Relaxed crystal structures

Cs2(SH)(SeH) (P4/m), relaxed in r2SCAN+rVV10:
{"group": "P4/m", "cell": {"a": 8.286, "c": 9.231}, "sites": [["Cs", "2g", 0, 0, 0.2556], ["Cs", "2h", 0.5, 0.5, 0.2302], ["Cs", "4i", 0, 0.5, 0.2432], ["S", "4j", 0.2502, 0.2426, 0], ["H", "4j", 0.0868, 0.2427, 0], ["Se", "4k", 0.753, 0.748, 0.5], ["H", "4k", 0.5736, 0.745, 0.5]]}

Rb3(SH)2(SeH) (P21/m), relaxed in r2SCAN+rVV10:
{"group": "P2_1/m", "cell": {"a": 9, "b": 5.222, "c": 10.124, "beta": 89.68}, "sites": [["Rb", "2e", 0.7302, 0.25, 1.0038], ["Rb", "2e", 0.4106, 0.25, 0.3375], ["Rb", "2e", 0.0778, 0.25, 0.6607], ["Se", "2e", 0.0818, 0.25, 0.1634], ["H", "2e", 0.0748, 0.25, 0.0184], ["S", "2e", 0.7467, 0.25, 0.4974], ["H", "2e", 0.7491, 0.25, 0.3644], ["S", "2e", 0.4131, 0.25, 0.8225], ["H", "2e", 0.4221, 0.25, 0.6898]]}

K4SiSeS3 (P-43n), relaxed in r2SCAN+rVV10:
{"group": "P-43n", "cell": {"a": 12.716}, "sites": [["K", "8e", 0.1557, 0.1557, 0.1557], ["K", "24i", 0.4157, 0.1457, 0.3633], ["Si", "2a", 0, 0, 0], ["Si", "6d", 0.25, 0, 0.5], ["Se", "8e", 0.897, 0.897, 0.897], ["S", "24i", 0.3426, 0.0935, 0.6055]]}

Cs4HfSeS3 (P-43n), relaxed in r2SCAN+rVV10:
{"group": "P-43n", "cell": {"a": 14.098}, "sites": [["Cs", "8e", 0.1601, 0.1601, 0.1601], ["Cs", "24i", 0.42, 0.1502, 0.3569], ["Hf", "2a", 0, 0, 0], ["Hf", "6d", 0.25, 0, 0.5], ["Se", "8e", 0.8978, 0.8978, 0.8978], ["S", "24i", 0.3441, 0.0956, 0.6035]]}

Rb3(SH)2(SeH) (P21/c), relaxed in r2SCAN+rVV10:
{"group": "P2_1/c", "cell": {"a": 6.908, "b": 15.625, "c": 9.039, "beta": 102.28}, "sites": [["Rb", "4e", 0.7433, 0.0843, 0.139], ["Rb", "4e", 0.74, 0.4121, 0.1239], ["Rb", "4e", 0.7369, 0.7537, 0.1314], ["Se", "4e", 0.2427, 0.0813, 0.1256], ["H", "4e", 0.0965, 0.0809, 0.9813], ["S", "4e", 0.2431, 0.416, 0.1157], ["H", "4e", 0.1145, 0.4162, 0.9809], ["S", "4e", 0.2398, 0.7524, 0.1206], ["H", "4e", 0.1034, 0.7532, 0.9898]]}

CsRb(SH)(SeH) (P21/m), relaxed in r2SCAN+rVV10:
{"group": "P2_1/m", "cell": {"a": 9.36, "b": 5.38, "c": 7.596, "beta": 114.06}, "sites": [["Rb", "2e", 0.2701, 0.25, 0.0066], ["Cs", "2e", 0.7527, 0.25, 0.4983], ["Se", "2e", 0.9918, 0.25, 0.2265], ["H", "2e", 0.9361, 0.25, 0.0155], ["S", "2e", 0.5053, 0.25, 0.7556], ["H", "2e", 0.4343, 0.25, 0.5618]]}

CsK(SH)(SeH) (P21/m), relaxed in r2SCAN+rVV10:
{"group": "P2_1/m", "cell": {"a": 9.135, "b": 5.204, "c": 7.598, "beta": 113.12}, "sites": [["K", "2e", 0.2727, 0.25, 0.0075], ["Cs", "2e", 0.7556, 0.25, 0.5001], ["Se", "2e", 0.984, 0.25, 0.2139], ["H", "2e", 0.9394, 0.25, 1.0061], ["S", "2e", 0.5098, 0.25, 0.7687], ["H", "2e", 0.4405, 0.25, 0.5763]]}

CsK(SH)(SeH) (P21), relaxed in r2SCAN+rVV10:
{"group": "P2_1", "cell": {"a": 9.312, "b": 5.086, "c": 7.488, "beta": 111.86}, "sites": [["K", "2a", 0.2835, 0.28, 0.0152], ["Cs", "2a", 0.766, 0.2807, 0.5141], ["Se", "2a", 0.9741, 0.2754, 0.2008], ["H", "2a", 0.9803, 0.4263, 0.0345], ["S", "2a", 0.502, 0.2813, 0.7585], ["H", "2a", 0.4443, 0.2807, 0.5649]]}

CsRb(SH)(SeH) (P21), relaxed in r2SCAN+rVV10:
{"group": "P2_1", "cell": {"a": 9.611, "b": 5.244, "c": 7.412, "beta": 112.51}, "sites": [["Rb", "2a", 0.2815, 0.25, 0.0158], ["Cs", "2a", 0.7641, 0.2511, 0.5144], ["Se", "2a", 0.9813, 0.2462, 0.2109], ["H", "2a", 0.9809, 0.3931, 0.0403], ["S", "2a", 0.4961, 0.2513, 0.7441], ["H", "2a", 0.4425, 0.2505, 0.5477]]}

CsRb(SH)(SeH) (P4), relaxed in r2SCAN+rVV10:
{"group": "P4", "cell": {"a": 8.119, "c": 9.036}, "sites": [["Cs", "1a", 0, 0, 0.266], ["Cs", "1b", 0.5, 0.5, 0.2477], ["Cs", "2c", 0, 0.5, 0.2576], ["Rb", "1a", 0, 0, 0.758], ["Rb", "1b", 0.5, 0.5, 0.7847], ["Rb", "2c", 0, 0.5, 0.7701], ["S", "4d", 0.2535, 0.2437, 0.0046], ["H", "4d", 0.0866, 0.2445, 0.0013], ["Se", "4d", 0.7565, 0.7496, 0.5236], ["H", "4d", 0.5733, 0.7468, 0.5266]]}

CsRb(SH)(SeH) (P2/c), relaxed in r2SCAN+rVV10:
{"group": "P2/c", "cell": {"a": 8.08, "b": 9.048, "c": 11.462, "beta": 134.59}, "sites": [["Cs", "2e", 0, 0.0037, 0.25], ["Cs", "2f", 0.5, 0.0105, 0.25], ["Rb", "2e", 0, 0.4959, 0.25], ["Rb", "2f", 0.5, 0.4848, 0.25], ["H", "4g", 0.1616, 0.2622, 0.6587], ["H", "4g", 0.327, 0.2629, 0.5079], ["Se", "4g", 0.4883, 0.2599, 0.9914], ["S", "4g", 0.0081, 0.2592, 0.0075]]}
